Relaxed structures: Cr(110) on HfSiO4(100) (zircon structure)

The metal film is strained to fit the substrate, and the learned potential PET-MAD placed it. DFT then relaxed the substrate's upper half and the film's two nearest planes, with the rest of the film rigid.

The substrate's slab alone (12 Hf, 48 O and 12 Si atoms), relaxed in r2SCAN+rVV10:
72
Lattice="5.9641 0 0 0 13.1332 0 0 0 27.4162" pbc="T T F"
O 2.48 1.641 5.5
O 3.483 4.925 5.5
O 2.48 8.208 5.5
O 3.483 11.491 5.5
O 4.838 0.458 6.553
Si 3.689 1.641 6.557
O 4.838 2.825 6.553
O 1.126 3.742 6.553
Si 2.274 4.925 6.557
O 1.126 6.108 6.553
O 4.838 7.025 6.553
Si 3.689 8.208 6.557
O 4.838 9.391 6.553
O 1.126 10.308 6.553
Si 2.274 11.491 6.557
O 1.126 12.674 6.553
Hf 0.808 1.641 6.723
Hf 5.156 4.925 6.723
Hf 0.808 8.208 6.723
Hf 5.156 11.491 6.723
O 2.705 1.641 7.901
O 3.259 4.925 7.901
O 2.705 8.208 7.901
O 3.259 11.492 7.901
O 0.346 1.642 8.747
O 5.618 4.925 8.747
O 0.346 8.208 8.747
O 5.618 11.492 8.747
O 4.144 0.427 9.956
Hf 2.237 1.642 9.956
Si 5.219 1.642 9.956
O 4.144 2.856 9.956
O 1.82 3.711 9.956
Si 0.746 4.925 9.956
Hf 3.728 4.925 9.956
O 1.82 6.139 9.956
O 4.144 6.994 9.956
Hf 2.237 8.208 9.956
Si 5.219 8.208 9.956
O 4.144 9.423 9.956
O 1.82 10.277 9.956
Si 0.746 11.492 9.956
Hf 3.728 11.492 9.956
O 1.82 12.706 9.956
O 0.347 1.642 11.165
O 5.617 4.925 11.165
O 0.347 8.208 11.165
O 5.617 11.492 11.165
O 2.705 1.642 12.011
O 3.259 4.925 12.011
O 2.705 8.208 12.011
O 3.259 11.492 12.011
Hf 0.808 1.642 13.189
Hf 5.156 4.925 13.189
Hf 0.808 8.208 13.189
Hf 5.156 11.492 13.189
O 4.838 0.459 13.359
Si 3.689 1.642 13.354
O 4.838 2.825 13.358
O 1.125 3.742 13.358
Si 2.274 4.925 13.354
O 1.126 6.108 13.358
O 4.838 7.025 13.359
Si 3.689 8.208 13.354
O 4.838 9.391 13.358
O 1.125 10.308 13.358
Si 2.274 11.492 13.354
O 1.126 12.675 13.358
O 2.48 1.642 14.411
O 3.483 4.925 14.411
O 2.48 8.208 14.411
O 3.483 11.491 14.411

The strained film alone (48 Cr atoms), relaxed in r2SCAN+rVV10:
48
Lattice="5.9641 0 0 0 13.1332 0 0 0 27.4162" pbc="T T F"
Cr 1.751 1.336 16.618
Cr 4.734 1.336 16.618
Cr 0.26 3.525 16.618
Cr 3.243 3.525 16.618
Cr 1.751 5.714 16.618
Cr 4.734 5.714 16.618
Cr 0.26 7.903 16.618
Cr 3.243 7.903 16.618
Cr 1.751 10.092 16.618
Cr 4.734 10.092 16.618
Cr 0.26 12.281 16.618
Cr 3.243 12.281 16.618
Cr 0.26 1.336 18.67
Cr 3.242 1.336 18.67
Cr 1.751 3.525 18.67
Cr 4.733 3.525 18.67
Cr 0.26 5.714 18.671
Cr 3.242 5.714 18.671
Cr 1.751 7.903 18.67
Cr 4.733 7.903 18.67
Cr 0.26 10.092 18.67
Cr 3.242 10.092 18.67
Cr 1.751 12.281 18.67
Cr 4.733 12.281 18.67
Cr 1.751 1.336 20.735
Cr 4.733 1.336 20.735
Cr 0.26 3.525 20.735
Cr 3.242 3.525 20.735
Cr 1.751 5.714 20.735
Cr 4.733 5.714 20.735
Cr 0.26 7.903 20.735
Cr 3.242 7.903 20.735
Cr 1.751 10.092 20.735
Cr 4.733 10.092 20.735
Cr 0.26 12.281 20.735
Cr 3.242 12.281 20.735
Cr 0.26 1.336 22.818
Cr 3.242 1.336 22.818
Cr 1.751 3.525 22.818
Cr 4.733 3.525 22.818
Cr 0.26 5.714 22.818
Cr 3.242 5.714 22.818
Cr 1.751 7.903 22.818
Cr 4.733 7.903 22.818
Cr 0.26 10.092 22.818
Cr 3.242 10.092 22.818
Cr 1.751 12.281 22.818
Cr 4.733 12.281 22.818
